Relaxed structures: Pmc21 AlInN2(110) [wurtzite (10-10)] on R-3m Ba2NF(01-12)

3 cells of AlInN2(110) on 4 of Ba2NF(01-12), with [1-10] along [01-1-1]; the film is strained by +4.9% and −1.2% in the plane and −1.6% along its normal. The learned potential PET-MAD placed the film on the substrate, for up to three pairs of terminations. DFT then relaxed up to 6 Å on each side of the interface, with the rest of the substrate held and the rest of the film rigid, and the same atoms of each slab alone.

The interface (42 Al, 56 Ba, 28 F, 42 In and 112 N atoms), relaxed in r2SCAN+rVV10:
280
Lattice="0 6.9592 0 -15.9071 0 0 0 0 56" pbc="T T F"
Ba -13.916 1.619 6.971
Ba -9.94 1.619 6.971
Ba -5.963 1.619 6.971
Ba -1.986 1.619 6.971
N -11.941 0.681 8.253
N -7.964 0.681 8.253
N -3.987 0.681 8.253
N -0.01 0.681 8.253
F -13.918 3.674 8.594
F -9.941 3.674 8.594
F -5.965 3.674 8.594
F -1.988 3.674 8.594
Ba -13.919 6.204 9.661
Ba -9.942 6.204 9.661
Ba -5.965 6.204 9.661
Ba -1.988 6.204 9.661
Ba -11.935 2.483 10.18
Ba -7.958 2.483 10.18
Ba -3.981 2.483 10.18
Ba -0.005 2.483 10.18
F -15.897 4.967 11.448
F -11.921 4.967 11.448
F -7.944 4.967 11.448
F -3.967 4.967 11.448
N -13.914 1.31 11.668
N -9.937 1.31 11.668
N -5.96 1.31 11.668
N -1.984 1.31 11.668
Ba -11.93 0.239 13.17
Ba -7.954 0.239 13.17
Ba -3.977 0.239 13.17
Ba 0 0.239 13.17
Ba -13.919 3.454 13.263
Ba -9.942 3.454 13.263
Ba -5.965 3.454 13.263
Ba -1.988 3.454 13.263
N -11.93 2.414 14.842
N -7.954 2.414 14.842
N -3.977 2.414 14.842
N 0 2.414 14.842
F -13.919 5.894 14.842
F -9.942 5.894 14.842
F -5.965 5.894 14.842
F -1.988 5.894 14.842
Ba -13.919 1.375 16.421
Ba -9.942 1.375 16.421
Ba -5.965 1.375 16.421
Ba -1.988 1.375 16.421
Ba -11.93 4.59 16.514
Ba -7.954 4.59 16.514
Ba -3.977 4.59 16.514
Ba 0 4.59 16.514
F -11.93 0.071 18.093
F -7.954 0.071 18.093
F -3.977 0.071 18.093
F 0 0.071 18.093
N -13.919 3.55 18.093
N -9.942 3.55 18.093
N -5.965 3.55 18.093
N -1.988 3.55 18.093
Ba -11.93 2.511 19.672
Ba -7.954 2.511 19.672
Ba -3.977 2.511 19.672
Ba 0 2.511 19.672
Ba -13.919 5.726 19.765
Ba -9.942 5.726 19.765
Ba -5.965 5.726 19.765
Ba -1.988 5.726 19.765
F -13.919 1.207 21.344
F -9.942 1.207 21.344
F -5.965 1.207 21.344
F -1.988 1.207 21.344
N -11.93 4.687 21.344
N -7.954 4.687 21.344
N -3.977 4.687 21.344
N 0 4.687 21.344
Ba -13.919 3.647 22.924
Ba -9.942 3.647 22.924
Ba -5.965 3.647 22.924
Ba -1.988 3.647 22.924
Ba -11.93 6.862 23.016
Ba -7.954 6.862 23.016
Ba -3.977 6.862 23.016
Ba 0 6.862 23.016
N -5.966 5.822 24.314
N -10.131 5.712 24.533
F -7.974 2.099 24.594
N -1.804 5.755 24.558
F -3.852 2.048 24.743
F -15.707 2.32 24.808
F -12.21 2.316 24.822
N -13.912 5.967 24.855
Ba -7.952 4.562 25.767
Ba -4.016 4.594 25.81
Ba -11.867 4.67 26.14
Ba -0.038 4.695 26.162
Ba -6.014 0.936 26.334
Ba -13.996 1.048 26.43
Ba -2.111 0.85 26.739
Ba -9.917 0.751 26.88
F -9.836 3.302 27.306
F -5.989 3.428 27.32
F -2.078 3.367 27.287
F -13.905 3.439 27.42
N -4.145 6.443 27.535
N -7.886 6.326 27.578
Ba -6.024 5.429 28.902
N -11.34 6.465 28.866
N -0.272 6.544 28.852
Ba -2.484 5.144 29.183
Ba -9.32 4.883 29.271
Ba -13.814 5.287 29.311
In -0.506 -0.001 30.979
In -11.364 6.952 30.963
N -7.728 3.658 31.443
N -13.081 3.699 31.485
N -2.44 3.653 31.489
N -7.922 6.746 31.547
N -2.675 6.729 31.545
N -13.376 6.773 31.638
Al -11.333 3.5 31.822
Al -0.681 3.486 31.834
In -5.87 6.943 31.781
Al -6.002 3.472 31.878
In -8.549 1.771 32.148
N -10.385 5.066 32.107
In -3.084 1.743 32.18
In -13.826 1.798 32.2
N -15.713 5.059 32.153
N -10.712 1.808 32.283
N -0.101 1.804 32.324
N -5.077 5.021 32.252
Al -8.5 5.14 32.368
Al -3.166 5.143 32.396
Al -13.842 5.165 32.438
N -5.288 1.879 32.454
Al -11.217 1.757 34.188
Al -0.589 1.751 34.211
N -7.776 1.929 34.241
N -8.047 5.062 34.244
In -11.167 5.235 34.172
In -0.551 5.229 34.201
Al -5.9 1.785 34.293
N -13.083 1.934 34.266
N -2.462 1.917 34.278
N -13.348 5.066 34.28
N -2.74 5.061 34.265
In -5.868 5.169 34.334
N -15.742 3.322 34.996
N -10.449 3.324 34.979
N -5.11 3.312 35.041
In -13.804 0.092 35.08
In -8.517 0.091 35.083
In -3.179 0.08 35.082
N -10.697 0.154 35.143
Al -13.85 3.421 35.13
Al -8.567 3.415 35.115
Al -3.212 3.413 35.127
N -5.39 0.145 35.156
N -0.089 0.148 35.158
Al -11.208 0.063 37.01
Al -5.905 0.063 37.01
Al -0.603 0.063 37.01
N -13.359 3.349 36.983
N -8.057 3.349 36.983
N -2.755 3.349 36.983
In -11.172 3.437 37.021
In -5.87 3.437 37.021
In -0.567 3.437 37.021
N -13.091 0.188 37.104
N -7.788 0.188 37.104
N -2.486 0.188 37.104
N -15.742 1.584 37.833
N -10.44 1.584 37.833
N -5.138 1.584 37.833
Al -13.859 1.709 37.926
Al -8.557 1.709 37.926
Al -3.255 1.709 37.926
In -13.823 5.294 37.916
In -8.521 5.294 37.916
In -3.219 5.294 37.916
N -10.708 5.383 37.954
N -5.405 5.383 37.954
N -0.103 5.383 37.954
N -13.359 1.639 39.792
N -8.057 1.639 39.792
N -2.755 1.639 39.792
In -11.172 1.727 39.831
In -5.87 1.727 39.831
In -0.567 1.727 39.831
Al -11.208 5.312 39.819
Al -5.905 5.312 39.819
Al -0.603 5.312 39.819
N -13.091 5.438 39.913
N -7.788 5.438 39.913
N -2.486 5.438 39.913
N -15.742 6.834 40.642
N -10.44 6.834 40.642
N -5.138 6.834 40.642
Al -13.859 -0.001 40.736
Al -8.557 -0.001 40.736
Al -3.255 -0.001 40.736
In -13.823 3.584 40.725
In -8.521 3.584 40.725
In -3.219 3.584 40.725
N -10.708 3.673 40.763
N -5.405 3.673 40.763
N -0.103 3.673 40.763
In -11.172 0.018 42.64
In -5.87 0.018 42.64
In -0.567 0.018 42.64
Al -11.208 3.603 42.629
Al -5.905 3.603 42.629
Al -0.603 3.603 42.629
N -13.359 6.889 42.602
N -8.057 6.889 42.602
N -2.755 6.889 42.602
N -13.091 3.728 42.722
N -7.788 3.728 42.722
N -2.486 3.728 42.722
In -13.823 1.875 43.534
In -8.521 1.875 43.534
In -3.219 1.875 43.534
N -15.742 5.124 43.451
N -10.44 5.124 43.451
N -5.138 5.124 43.451
Al -13.859 5.249 43.545
Al -8.557 5.249 43.545
Al -3.255 5.249 43.545
N -10.708 1.964 43.572
N -5.405 1.964 43.572
N -0.103 1.964 43.572
Al -11.184 1.891 45.432
Al -5.882 1.891 45.432
Al -0.58 1.891 45.432
N -13.345 5.171 45.41
N -8.043 5.171 45.41
N -2.74 5.171 45.41
N -13.075 2 45.536
N -7.773 2 45.536
N -2.471 2 45.536
In -11.149 5.249 45.479
In -5.847 5.249 45.479
In -0.544 5.249 45.479
In -13.825 0.137 46.28
In -8.523 0.137 46.28
In -3.221 0.137 46.28
N -10.706 0.254 46.334
N -5.403 0.254 46.334
N -0.101 0.254 46.334
N -15.726 3.398 46.269
N -10.424 3.398 46.269
N -5.121 3.398 46.269
Al -13.857 3.539 46.301
Al -8.555 3.539 46.301
Al -3.252 3.539 46.301
N -13.295 3.467 48.189
N -7.993 3.467 48.189
N -2.69 3.467 48.189
Al -11.141 0.18 48.262
Al -5.839 0.18 48.262
Al -0.536 0.18 48.262
In -11.12 3.492 48.348
In -5.818 3.492 48.348
In -0.516 3.492 48.348
N -13.035 0.278 48.363
N -7.733 0.278 48.363
N -2.431 0.278 48.363
Al -13.942 1.826 48.779
Al -8.64 1.826 48.779
Al -3.338 1.826 48.779
N -10.645 5.469 48.944
N -5.343 5.469 48.944
N -0.041 5.469 48.944
In -13.893 5.391 48.981
In -8.59 5.391 48.981
In -3.288 5.391 48.981
N -15.68 1.665 49.061
N -10.377 1.665 49.061
N -5.075 1.665 49.061

The strained slab of Pmc21 AlInN2(110) [wurtzite (10-10)] alone (42 Al, 42 In and 84 N atoms), relaxed in r2SCAN+rVV10:
168
Lattice="0 6.9592 0 -15.9071 0 0 0 0 30.72" pbc="T T F"
N -13.042 3.649 6.558
N -7.74 3.649 6.558
N -2.437 3.649 6.558
N -13.314 6.8 6.704
N -8.012 6.8 6.704
N -2.71 6.8 6.704
In -11.258 6.873 6.651
In -5.956 6.873 6.651
In -0.653 6.873 6.651
Al -11.308 3.482 6.852
Al -6.006 3.482 6.852
Al -0.703 3.482 6.852
In -13.79 1.823 7.281
In -8.488 1.823 7.281
In -3.185 1.823 7.281
N -15.7 5.03 7.278
N -10.397 5.03 7.277
N -5.095 5.03 7.277
N -10.663 1.835 7.447
N -5.361 1.835 7.447
N -0.059 1.835 7.447
Al -13.805 5.126 7.367
Al -8.503 5.126 7.367
Al -3.201 5.126 7.367
Al -11.216 1.763 9.331
Al -5.913 1.763 9.331
Al -0.611 1.763 9.331
N -13.365 5.05 9.305
N -8.063 5.05 9.305
N -2.76 5.05 9.305
N -13.081 1.914 9.369
N -7.779 1.915 9.37
N -2.476 1.914 9.37
In -11.186 5.167 9.35
In -5.884 5.167 9.35
In -0.582 5.167 9.35
N -15.736 3.303 10.098
N -10.433 3.304 10.098
N -5.131 3.304 10.098
In -13.809 0.061 10.152
N -10.704 0.133 10.229
In -8.506 0.061 10.153
N -5.402 0.133 10.229
In -3.204 0.061 10.153
N -0.099 0.133 10.229
Al -13.847 3.415 10.202
Al -8.545 3.415 10.202
Al -3.243 3.415 10.202
Al -11.217 0.058 12.093
Al -5.915 0.058 12.093
Al -0.612 0.058 12.093
N -13.369 3.344 12.066
N -8.066 3.344 12.066
N -2.764 3.344 12.066
In -11.181 3.432 12.104
In -5.879 3.432 12.104
In -0.576 3.432 12.104
N -13.1 0.183 12.187
N -7.798 0.183 12.187
N -2.495 0.183 12.187
N -15.752 1.579 12.915
N -10.449 1.579 12.915
N -5.147 1.579 12.915
Al -13.868 1.704 13.009
Al -8.566 1.704 13.009
Al -3.264 1.704 13.009
In -13.832 5.289 12.998
In -8.53 5.289 12.998
In -3.228 5.289 12.998
N -10.717 5.378 13.036
N -5.415 5.378 13.036
N -0.112 5.378 13.036
N -13.369 1.634 14.875
N -8.066 1.634 14.875
N -2.764 1.634 14.875
In -11.181 1.722 14.913
In -5.879 1.722 14.913
In -0.576 1.722 14.913
Al -11.217 5.307 14.902
Al -5.915 5.307 14.902
Al -0.612 5.307 14.902
N -13.1 5.432 14.996
N -7.798 5.432 14.996
N -2.495 5.432 14.996
N -15.752 6.829 15.725
N -10.449 6.829 15.725
N -5.147 6.829 15.725
In -13.832 3.579 15.807
In -8.53 3.579 15.807
In -3.228 3.579 15.807
N -10.717 3.668 15.846
N -5.415 3.668 15.846
N -0.112 3.668 15.846
Al -13.868 6.953 15.818
Al -8.566 6.953 15.818
Al -3.264 6.953 15.818
In -11.181 0.013 17.723
In -5.879 0.013 17.723
In -0.576 0.013 17.723
Al -11.217 3.598 17.711
Al -5.915 3.598 17.711
Al -0.612 3.598 17.711
N -13.369 6.884 17.684
N -8.066 6.884 17.684
N -2.764 6.884 17.684
N -13.1 3.723 17.805
N -7.798 3.723 17.805
N -2.495 3.723 17.805
N -15.752 5.119 18.534
N -10.449 5.119 18.534
N -5.147 5.119 18.534
In -13.832 1.87 18.617
In -8.53 1.87 18.617
In -3.228 1.87 18.617
Al -13.868 5.244 18.628
Al -8.566 5.244 18.628
Al -3.264 5.244 18.628
N -10.717 1.959 18.655
N -5.415 1.959 18.655
N -0.112 1.959 18.655
Al -11.194 1.886 20.515
Al -5.891 1.886 20.515
Al -0.589 1.886 20.515
N -13.354 5.166 20.493
N -8.052 5.166 20.493
N -2.749 5.166 20.493
N -13.085 1.995 20.619
N -7.782 1.995 20.619
N -2.48 1.995 20.619
In -11.158 5.244 20.561
In -5.856 5.244 20.561
In -0.554 5.244 20.561
In -13.835 0.132 21.363
In -8.532 0.132 21.363
In -3.23 0.132 21.363
N -10.715 0.249 21.417
N -5.412 0.249 21.417
N -0.11 0.249 21.417
N -15.735 3.393 21.351
N -10.433 3.393 21.351
N -5.131 3.393 21.351
Al -13.866 3.534 21.384
Al -8.564 3.534 21.384
Al -3.262 3.534 21.384
Al -11.15 0.175 23.345
Al -5.848 0.175 23.345
Al -0.546 0.175 23.345
N -13.304 3.462 23.272
N -8.002 3.462 23.272
N -2.699 3.462 23.272
N -13.045 0.273 23.445
N -7.742 0.273 23.445
N -2.44 0.273 23.445
In -11.13 3.487 23.431
In -5.827 3.487 23.431
In -0.525 3.487 23.431
Al -13.952 1.82 23.862
Al -8.649 1.82 23.862
Al -3.347 1.82 23.862
N -10.655 5.464 24.027
N -5.352 5.464 24.027
N -0.05 5.464 24.027
N -15.689 1.66 24.144
N -10.387 1.66 24.144
N -5.084 1.66 24.144
In -13.902 5.386 24.063
In -8.6 5.386 24.063
In -3.297 5.386 24.063
